Relaxed structures: Pm-3m LaAlO3(110) on R-3m Bi2Te3(0001)

4 cells of LaAlO3(110) on 5 of Bi2Te3(0001), with [001] along [10-10]; the film is strained by +2.9% and +0.8% in the plane and −0.6% along its normal. The learned potential PET-MAD placed the film on the substrate, for up to three pairs of terminations. DFT then relaxed up to 6 Å on each side of the interface, with the rest of the substrate held and the rest of the film rigid, and the same atoms of each slab alone.

The interface (28 Al, 30 Bi, 28 La, 84 O and 45 Te atoms), relaxed in r2SCAN+rVV10:
215
Lattice="0 7.6092 0 -10.983 -3.8046 0 0 0 64" pbc="T T F"
Te -10.976 -3.8 7.537
Te -8.779 0.005 7.537
Te -4.386 0.005 7.537
Te -6.583 3.81 7.537
Te -2.189 3.81 7.537
Bi -8.78 -2.531 9.244
Bi -10.976 1.273 9.244
Bi -6.583 1.273 9.244
Bi -2.19 1.273 9.244
Bi -4.386 5.078 9.244
Te -10.979 -1.264 11.309
Te -6.586 -1.264 11.309
Te -8.783 2.54 11.309
Te -4.39 2.54 11.309
Te -2.193 6.345 11.309
Bi -8.786 0 13.345
Bi -4.393 0 13.345
Bi 0 0 13.345
Bi -6.59 3.805 13.345
Bi -2.197 3.805 13.345
Te -8.786 -2.536 15.064
Te -6.59 1.268 15.064
Te -2.197 1.268 15.064
Te -4.393 5.073 15.064
Te 0 5.073 15.064
Te -6.59 -1.268 18.076
Te -8.786 2.536 18.076
Te -4.393 2.536 18.076
Te 0 2.536 18.076
Te -2.197 6.341 18.076
Bi -8.786 0 19.795
Bi -4.393 0 19.795
Bi 0 0 19.795
Bi -6.59 3.805 19.795
Bi -2.197 3.805 19.795
Te -8.786 -2.536 21.834
Te -6.59 1.268 21.834
Te -2.197 1.268 21.834
Te -4.393 5.073 21.834
Te 0 5.073 21.834
Bi -6.59 -1.268 23.872
Bi -8.786 2.536 23.872
Bi -4.393 2.536 23.872
Bi 0 2.536 23.872
Bi -2.197 6.341 23.872
Te -8.786 0 25.591
Te -4.393 0 25.591
Te 0 0 25.591
Te -6.59 3.805 25.591
Te -2.197 3.805 25.591
Te -8.786 -2.536 28.604
Te -6.59 1.268 28.604
Te -2.197 1.268 28.604
Te -4.393 5.073 28.604
Te 0 5.073 28.604
Bi -6.59 -1.268 30.323
Bi -8.786 2.536 30.323
Bi -4.393 2.536 30.323
Bi 0 2.536 30.323
Bi -2.197 6.341 30.323
Te -8.779 -0.021 32.315
Te -4.384 -0.01 32.349
Te -2.199 3.795 32.339
Te -10.982 3.803 32.39
Te -6.608 3.816 32.391
Bi -10.961 1.238 34.349
Bi -6.591 1.27 34.368
Bi -2.199 1.256 34.424
Bi -4.38 5.007 34.384
Bi -8.792 -2.591 34.453
Te -2.144 6.315 36.031
Te -6.536 -1.288 36.075
Te -8.795 2.502 36.085
Te -4.442 2.513 36.122
Te -0.036 2.517 36.163
O -8.337 0.621 38.598
O -2.852 0.642 38.6
O -8.332 4.417 38.608
O -2.849 4.395 38.599
La -7.319 -1.285 39.513
O -10.118 2.519 39.525
La -1.817 2.519 39.516
La -1.823 6.324 39.538
O -10.033 -1.286 39.622
O -4.566 -1.286 39.564
La -7.303 2.52 39.564
O -4.609 2.519 39.594
Al -9.821 -3.2 39.679
Al -9.821 0.628 39.677
Al -4.331 0.613 39.68
Al -4.331 4.425 39.679
O -5.96 0.598 40.725
O -0.469 0.616 40.72
O -5.961 4.44 40.725
O -0.467 4.422 40.721
O -3.256 0.612 41.13
O -8.745 0.671 41.126
O -8.749 4.367 41.131
O -3.255 4.426 41.129
O -7.244 -1.285 42.226
Al -7.25 0.618 42.247
Al -1.758 0.62 42.245
O -7.168 2.519 42.24
O -1.717 2.519 42.228
Al -7.25 4.421 42.248
Al -1.758 4.418 42.245
O -1.711 6.324 42.237
La -10.024 -1.286 42.253
La -4.542 -1.286 42.258
La -10.039 2.518 42.27
La -4.531 2.519 42.265
O -5.8 0.602 43.502
O -0.308 0.623 43.501
O -5.8 4.436 43.502
O -0.309 4.416 43.502
O -8.528 0.625 43.664
O -3.035 0.62 43.666
O -8.526 4.413 43.667
O -3.035 4.419 43.665
Al -9.992 -3.188 44.91
O -9.992 -1.285 44.91
La -7.246 -1.285 44.91
O -4.5 -1.285 44.91
Al -9.992 0.617 44.91
Al -4.5 0.617 44.91
O -9.992 2.519 44.91
La -7.246 2.519 44.91
O -4.5 2.519 44.91
La -1.755 2.519 44.91
Al -4.5 4.421 44.91
La -1.755 6.324 44.91
O -8.619 0.617 46.237
O -5.873 0.617 46.237
O -3.127 0.617 46.237
O -0.382 0.617 46.237
O -8.619 4.421 46.237
O -5.873 4.421 46.237
O -3.127 4.421 46.237
O -0.382 4.421 46.237
La -9.992 -1.285 47.564
O -7.246 -1.285 47.564
La -4.5 -1.285 47.564
Al -7.246 0.617 47.564
Al -1.755 0.617 47.564
La -9.992 2.519 47.564
O -7.246 2.519 47.564
La -4.5 2.519 47.564
O -1.755 2.519 47.564
Al -7.246 4.421 47.564
Al -1.755 4.421 47.564
O -1.755 6.324 47.564
O -8.619 0.617 48.891
O -5.873 0.617 48.891
O -3.127 0.617 48.891
O -0.382 0.617 48.891
O -8.619 4.421 48.891
O -5.873 4.421 48.891
O -3.127 4.421 48.891
O -0.382 4.421 48.891
Al -9.992 -3.188 50.218
O -9.992 -1.285 50.218
La -7.246 -1.285 50.218
O -4.5 -1.285 50.218
Al -9.992 0.617 50.218
Al -4.5 0.617 50.218
O -9.992 2.519 50.218
La -7.246 2.519 50.218
O -4.5 2.519 50.218
La -1.755 2.519 50.218
Al -4.5 4.421 50.218
La -1.755 6.324 50.218
O -8.534 0.615 51.458
O -3.043 0.615 51.458
O -8.534 4.42 51.458
O -3.043 4.42 51.458
O -5.809 0.616 51.609
O -0.318 0.616 51.609
O -5.809 4.421 51.609
O -0.318 4.421 51.609
La -10.034 -1.282 52.859
O -7.211 -1.286 52.881
La -4.543 -1.282 52.859
Al -7.247 0.616 52.873
Al -1.756 0.616 52.873
La -10.034 2.522 52.859
O -7.211 2.519 52.881
La -4.543 2.522 52.859
O -1.72 2.519 52.881
Al -7.247 4.421 52.873
Al -1.756 4.421 52.873
O -1.72 6.323 52.881
O -8.742 0.615 53.997
O -3.251 0.615 53.997
O -8.742 4.42 53.997
O -3.251 4.42 53.997
O -5.94 0.616 54.372
O -0.448 0.616 54.372
O -5.94 4.421 54.372
O -0.448 4.421 54.372
Al -9.812 -3.187 55.456
Al -9.812 0.617 55.456
Al -4.321 0.618 55.456
Al -4.321 4.422 55.456
O -10.088 -1.286 55.587
La -7.325 -1.282 55.567
O -4.597 -1.286 55.587
O -10.088 2.519 55.587
La -7.325 2.522 55.567
O -4.597 2.519 55.587
La -1.833 2.522 55.567
La -1.833 6.327 55.567
O -8.296 0.617 56.515
O -2.804 0.617 56.515
O -8.296 4.422 56.515
O -2.804 4.422 56.515

The strained slab of Pm-3m LaAlO3(110) alone (28 Al, 28 La and 84 O atoms), relaxed in r2SCAN+rVV10:
140
Lattice="0 7.6092 0 -10.983 -3.8046 0 0 0 32" pbc="T T F"
O -8.295 0.618 7.048
O -2.803 0.618 7.048
O -8.295 4.422 7.048
O -2.803 4.423 7.048
O -10.077 -1.284 7.982
La -7.303 -1.285 7.972
O -4.589 -1.284 7.979
O -10.082 2.521 7.977
La -7.304 2.52 7.975
O -4.587 2.521 7.981
La -1.813 2.52 7.974
La -1.811 6.324 7.973
Al -9.8 -3.187 8.105
Al -9.8 0.619 8.105
Al -4.308 0.617 8.105
Al -4.308 4.423 8.105
O -5.937 0.619 9.171
O -0.445 0.619 9.171
O -5.936 4.423 9.17
O -0.445 4.423 9.17
O -8.739 0.623 9.565
O -3.248 0.618 9.565
O -8.739 4.419 9.565
O -3.248 4.425 9.565
La -10.026 -1.285 10.696
O -7.202 -1.284 10.666
La -4.535 -1.284 10.698
Al -7.241 0.619 10.685
Al -1.749 0.619 10.685
La -10.027 2.52 10.698
O -7.196 2.521 10.671
La -4.535 2.52 10.697
O -1.709 2.521 10.668
Al -7.241 4.423 10.685
Al -1.75 4.423 10.685
O -1.706 6.326 10.669
O -5.793 0.617 11.942
O -0.302 0.62 11.942
O -5.793 4.425 11.941
O -0.302 4.422 11.942
O -8.518 0.618 12.102
O -3.027 0.618 12.102
O -8.518 4.423 12.102
O -3.027 4.423 12.102
Al -9.984 -3.186 13.348
O -9.984 -1.284 13.348
La -7.238 -1.284 13.348
O -4.492 -1.284 13.348
Al -9.984 0.618 13.348
Al -4.492 0.618 13.348
O -9.984 2.521 13.348
La -7.238 2.521 13.348
O -4.492 2.521 13.348
La -1.747 2.521 13.348
Al -4.492 4.423 13.348
La -1.747 6.325 13.348
O -8.611 0.618 14.675
O -5.865 0.618 14.675
O -3.12 0.618 14.675
O -0.374 0.618 14.675
O -8.611 4.423 14.675
O -5.865 4.423 14.675
O -3.12 4.423 14.675
O -0.374 4.423 14.675
La -9.984 -1.284 16.002
O -7.238 -1.284 16.002
La -4.492 -1.284 16.002
Al -7.238 0.618 16.002
Al -1.747 0.618 16.002
La -9.984 2.521 16.002
O -7.238 2.521 16.002
La -4.492 2.521 16.002
O -1.747 2.521 16.002
Al -7.238 4.423 16.002
Al -1.747 4.423 16.002
O -1.747 6.325 16.002
O -8.611 0.618 17.328
O -5.865 0.618 17.328
O -3.12 0.618 17.328
O -0.374 0.618 17.328
O -8.611 4.423 17.328
O -5.865 4.423 17.328
O -3.12 4.423 17.328
O -0.374 4.423 17.328
Al -9.984 -3.186 18.655
O -9.984 -1.284 18.655
La -7.238 -1.284 18.655
O -4.492 -1.284 18.655
Al -9.984 0.618 18.655
Al -4.492 0.618 18.655
O -9.984 2.521 18.655
La -7.238 2.521 18.655
O -4.492 2.521 18.655
La -1.747 2.521 18.655
Al -4.492 4.423 18.655
La -1.747 6.325 18.655
O -8.526 0.617 19.896
O -3.035 0.617 19.896
O -8.526 4.421 19.896
O -3.035 4.421 19.896
O -5.801 0.618 20.046
O -0.31 0.617 20.046
O -5.801 4.422 20.046
O -0.31 4.422 20.046
La -10.027 -1.281 21.296
O -7.204 -1.285 21.318
La -4.535 -1.281 21.296
Al -7.24 0.618 21.311
Al -1.748 0.618 21.311
La -10.027 2.524 21.296
O -7.204 2.52 21.318
La -4.535 2.524 21.296
O -1.712 2.52 21.318
Al -7.24 4.422 21.311
Al -1.748 4.422 21.311
O -1.712 6.325 21.318
O -8.734 0.617 22.435
O -3.243 0.617 22.435
O -8.734 4.421 22.435
O -3.243 4.421 22.435
O -5.932 0.617 22.81
O -0.44 0.617 22.81
O -5.932 4.422 22.81
O -0.44 4.422 22.81
Al -9.805 -3.186 23.893
Al -9.805 0.619 23.893
Al -4.313 0.619 23.893
Al -4.313 4.423 23.893
O -10.08 -1.284 24.025
La -7.317 -1.281 24.005
O -4.589 -1.284 24.025
O -10.08 2.52 24.025
La -7.317 2.524 24.005
O -4.589 2.52 24.025
La -1.825 2.524 24.005
La -1.825 6.328 24.005
O -8.288 0.618 24.952
O -2.797 0.618 24.952
O -8.288 4.423 24.952
O -2.797 4.423 24.952
